Relaxed structures: CuMnO2F2

In CuMnO2F2, a fraction x of the Cu atoms was replaced by Cr. Every composition used one cell of 12 atoms with 2 of these sites, and the atoms and the lattice relaxed.

CuMnO2F2 (Cmmm), spin-polarized, relaxed in r2SCAN+rVV10:
{"group": "Cmmm", "cell": {"a": 6.014, "b": 7.561, "c": 2.928}, "sites": [["Cu", "2a", 0, 0, 0], ["F", "4i", 0, 0.3337, 0], ["Mn", "2c", 0, 0.5, 0.5], ["O", "4h", 0.1947, 0, 0.5]]}

CuMnO2F2 (Cmmm), spin-polarized, relaxed in rVV10 (doubtful):
{"group": "Cmmm", "cell": {"a": 6.057, "b": 7.623, "c": 3.005}, "sites": [["Cu", "2a", 0, 0, 0], ["F", "4i", 0, 0.3341, 0], ["Mn", "2c", 0, 0.5, 0.5], ["O", "4h", 0.2014, 0, 0.5]]}

CrMnO2F2 (Cmmm), spin-polarized, relaxed in rVV10:
{"group": "Cmmm", "cell": {"a": 6.202, "b": 6.862, "c": 3.083}, "sites": [["Cr", "2a", 0, 0, 0], ["F", "4i", 0, 0.2926, 0], ["Mn", "2c", 0, 0.5, 0.5], ["O", "4h", 0.1992, 0, 0.5]]}
